Relaxed surfaces of Mg3Ta6HfO20 (Cmm2)

Miller indices refer to the conventional cell with roughly a = 6.7 Å, b = 6.7 Å, c = 15.4 Å. A slab's termination, or an adsorbate's site, needn't be the most stable one. Unless it was free, the lattice is the bulk crystal's, which may come from another functional.

A (100) slab (3 Hf, 9 Mg, 60 O and 18 Ta atoms), relaxed in RPBE:
90
Lattice="6.8005 0 0 0 15.6506 0 0 0 24.6039" pbc="T T F"
O 0 0.031 7.573
O 0 3.03 7.565
O 0 6.341 7.551
O 0 9.294 7.55
O 0 12.62 7.626
Ta 0 1.64 8.716
O 2.109 1.697 8.715
O 4.691 1.697 8.715
Mg 0 4.706 8.68
O 2.166 4.676 8.733
O 4.634 4.676 8.733
O 2.113 7.673 8.727
O 4.688 7.673 8.727
Ta 0 7.751 8.692
O 2.133 11.096 8.723
O 4.668 11.096 8.723
O 2.103 14.018 8.706
O 4.697 14.018 8.706
Ta 0 14.141 8.738
Hf 0 10.885 8.776
Mg 3.4 0.007 8.896
Mg 3.4 9.405 8.92
Ta 3.4 12.547 9.036
Ta 3.4 3.119 9.059
Ta 3.4 6.273 9.071
O 0 9.372 10.184
O 0 15.601 10.164
O 0 2.929 10.318
O 0 6.378 10.317
O 0 12.655 10.304
O 3.4 3.09 10.936
O 3.4 6.266 10.935
O 3.4 12.594 10.942
O 3.4 0.032 11.01
O 3.4 9.309 10.992
Ta 3.4 1.55 12.302
O 1.45 1.676 12.302
O 5.35 1.676 12.302
Ta 0 3.135 12.302
O 1.287 4.659 12.302
Mg 3.4 4.7 12.302
O 5.514 4.659 12.302
Ta 0 6.248 12.302
O 1.447 7.66 12.302
O 5.353 7.66 12.302
Ta 3.4 7.872 12.302
Mg 0 9.38 12.302
Hf 3.4 10.89 12.302
O 1.355 11.084 12.302
O 5.445 11.084 12.302
Ta 0 12.494 12.302
O 1.454 14.001 12.302
O 5.346 14.001 12.302
Ta 3.4 14.203 12.302
Mg 0 15.635 12.302
O 3.4 0.032 13.594
O 3.4 9.309 13.612
O 3.4 3.09 13.668
O 3.4 6.266 13.669
O 3.4 12.594 13.662
O 0 2.929 14.286
O 0 6.378 14.287
O 0 12.655 14.3
O 0 9.372 14.42
O 0 15.601 14.439
Ta 3.4 3.119 15.544
Ta 3.4 6.273 15.533
Ta 3.4 12.547 15.568
Mg 3.4 0.007 15.707
Mg 3.4 9.405 15.684
Hf 0 10.885 15.828
Ta 0 1.64 15.888
O 2.109 1.697 15.889
O 4.691 1.697 15.889
Mg 0 4.706 15.924
O 2.166 4.676 15.871
O 4.634 4.676 15.871
O 2.113 7.673 15.877
O 4.688 7.673 15.877
Ta 0 7.751 15.911
O 2.133 11.096 15.881
O 4.668 11.096 15.881
O 2.103 14.018 15.898
O 4.697 14.018 15.898
Ta 0 14.141 15.866
O 0 0.031 17.031
O 0 3.03 17.039
O 0 12.62 16.978
O 0 6.341 17.052
O 0 9.294 17.053

A (100) slab with H added as an adsorbate (1 H, 3 Hf, 9 Mg, 60 O and 18 Ta atoms, net moment 1 μB), relaxed in RPBE with the first 60 atoms held:
91
Lattice="6.8005 0 0 0 15.6506 0 0 0 24.6039" pbc="T T F"
O 0 0.031 6.323
O 0 3.03 6.315
O 0 6.341 6.301
O 0 9.294 6.3
O 0 12.62 6.376
Mg 0 4.706 7.43
Ta 0 7.751 7.442
Ta 0 1.64 7.466
O 2.109 1.697 7.465
O 4.691 1.697 7.465
O 2.166 4.676 7.483
O 4.634 4.676 7.483
O 2.113 7.673 7.477
O 4.688 7.673 7.477
Hf 0 10.885 7.526
O 2.133 11.096 7.473
O 4.668 11.096 7.473
O 2.103 14.018 7.456
O 4.697 14.018 7.456
Ta 0 14.141 7.488
Mg 3.4 0.007 7.646
Mg 3.4 9.405 7.67
Ta 3.4 3.119 7.809
Ta 3.4 6.273 7.821
Ta 3.4 12.547 7.786
O 0 9.372 8.934
O 0 15.601 8.914
O 0 2.929 9.068
O 0 6.378 9.067
O 0 12.655 9.054
O 3.4 3.09 9.686
O 3.4 6.266 9.685
O 3.4 9.309 9.742
O 3.4 12.594 9.692
O 3.4 0.032 9.76
Ta 3.4 1.55 11.052
O 1.45 1.676 11.052
O 5.35 1.676 11.052
Ta 0 3.135 11.052
O 1.287 4.659 11.052
Mg 3.4 4.7 11.052
O 5.514 4.659 11.052
Ta 0 6.248 11.052
O 1.447 7.66 11.052
O 5.353 7.66 11.052
Ta 3.4 7.872 11.052
Mg 0 9.38 11.052
Hf 3.4 10.89 11.052
O 1.355 11.084 11.052
O 5.445 11.084 11.052
Ta 0 12.494 11.052
O 1.454 14.001 11.052
O 5.346 14.001 11.052
Ta 3.4 14.203 11.052
Mg 0 15.635 11.052
O 3.4 0.032 12.344
O 3.4 3.09 12.418
O 3.4 6.266 12.419
O 3.4 9.309 12.362
O 3.4 12.594 12.412
O 6.796 2.975 13.084
O 6.799 6.361 13.102
O 6.797 12.606 13.116
O 6.792 9.306 13.181
O 6.796 15.591 13.216
Ta 3.393 3.132 14.275
Ta 3.395 6.275 14.27
Ta 3.394 12.57 14.295
Mg 3.397 0.022 14.381
Mg 3.398 9.433 14.41
Ta 0 7.905 14.512
O 2.095 1.73 14.649
O 4.693 1.729 14.65
O 2.156 4.713 14.616
O 4.629 4.715 14.636
Mg 6.795 4.717 14.554
O 2.083 7.694 14.624
O 4.708 7.687 14.641
Hf 6.794 11.043 14.647
O 2.124 11.103 14.644
O 4.665 11.104 14.647
Ta 6.795 14.212 14.623
Ta 6.793 1.71 14.668
O 2.087 14.026 14.654
O 4.703 14.026 14.656
O 6.795 0.072 15.804
O 6.792 3.096 15.818
O 0.018 6.314 15.838
O 6.791 9.304 15.785
O 6.796 12.655 15.795
H 6.577 6.327 16.771

A (100) slab with H added as an adsorbate (1 H, 3 Hf, 9 Mg, 60 O and 18 Ta atoms, net moment 1 μB), relaxed in RPBE with the first 60 atoms held:
91
Lattice="6.8005 0 0 0 15.6506 0 0 0 24.6039" pbc="T T F"
O 0 0.031 6.323
O 0 3.03 6.315
O 0 6.341 6.301
O 0 9.294 6.3
O 0 12.62 6.376
Mg 0 4.706 7.43
Ta 0 7.751 7.442
Ta 0 1.64 7.466
O 2.109 1.697 7.465
O 4.691 1.697 7.465
O 2.166 4.676 7.483
O 4.634 4.676 7.483
O 2.113 7.673 7.477
O 4.688 7.673 7.477
Hf 0 10.885 7.526
O 2.133 11.096 7.473
O 4.668 11.096 7.473
O 2.103 14.018 7.456
O 4.697 14.018 7.456
Ta 0 14.141 7.488
Mg 3.4 0.007 7.646
Mg 3.4 9.405 7.67
Ta 3.4 3.119 7.809
Ta 3.4 6.273 7.821
Ta 3.4 12.547 7.786
O 0 9.372 8.934
O 0 15.601 8.914
O 0 2.929 9.068
O 0 6.378 9.067
O 0 12.655 9.054
O 3.4 3.09 9.686
O 3.4 6.266 9.685
O 3.4 9.309 9.742
O 3.4 12.594 9.692
O 3.4 0.032 9.76
Ta 3.4 1.55 11.052
O 1.45 1.676 11.052
O 5.35 1.676 11.052
Ta 0 3.135 11.052
O 1.287 4.659 11.052
Mg 3.4 4.7 11.052
O 5.514 4.659 11.052
Ta 0 6.248 11.052
O 1.447 7.66 11.052
O 5.353 7.66 11.052
Ta 3.4 7.872 11.052
Mg 0 9.38 11.052
Hf 3.4 10.89 11.052
O 1.355 11.084 11.052
O 5.445 11.084 11.052
Ta 0 12.494 11.052
O 1.454 14.001 11.052
O 5.346 14.001 11.052
Ta 3.4 14.203 11.052
Mg 0 15.635 11.052
O 3.4 0.032 12.344
O 3.4 3.09 12.418
O 3.4 6.266 12.419
O 3.4 9.309 12.362
O 3.4 12.594 12.412
O 6.8 2.955 13.105
O 6.799 6.371 13.076
O 0.003 12.638 13.141
O 6.793 9.37 13.159
O 6.788 15.567 13.162
Ta 3.397 3.131 14.277
Ta 3.398 6.27 14.276
Ta 3.397 12.542 14.29
Mg 3.407 0.022 14.386
Mg 3.4 9.395 14.41
Hf 0.003 10.827 14.506
Ta 0.01 14.235 14.49
O 2.16 4.685 14.625
O 4.635 4.685 14.628
Mg 6.797 4.73 14.635
O 2.106 7.673 14.639
O 4.689 7.673 14.64
O 2.12 11.099 14.626
O 2.07 14.012 14.638
O 2.096 1.711 14.657
O 4.702 1.715 14.66
Ta 6.798 1.742 14.699
Ta 6.798 7.71 14.683
O 4.678 11.106 14.655
O 4.722 14.004 14.671
O 6.794 0.04 15.751
O 6.798 6.328 15.843
O 6.795 9.295 15.794
O 0 3.087 15.871
O 0.034 12.613 15.897
H 6.239 12.647 16.659
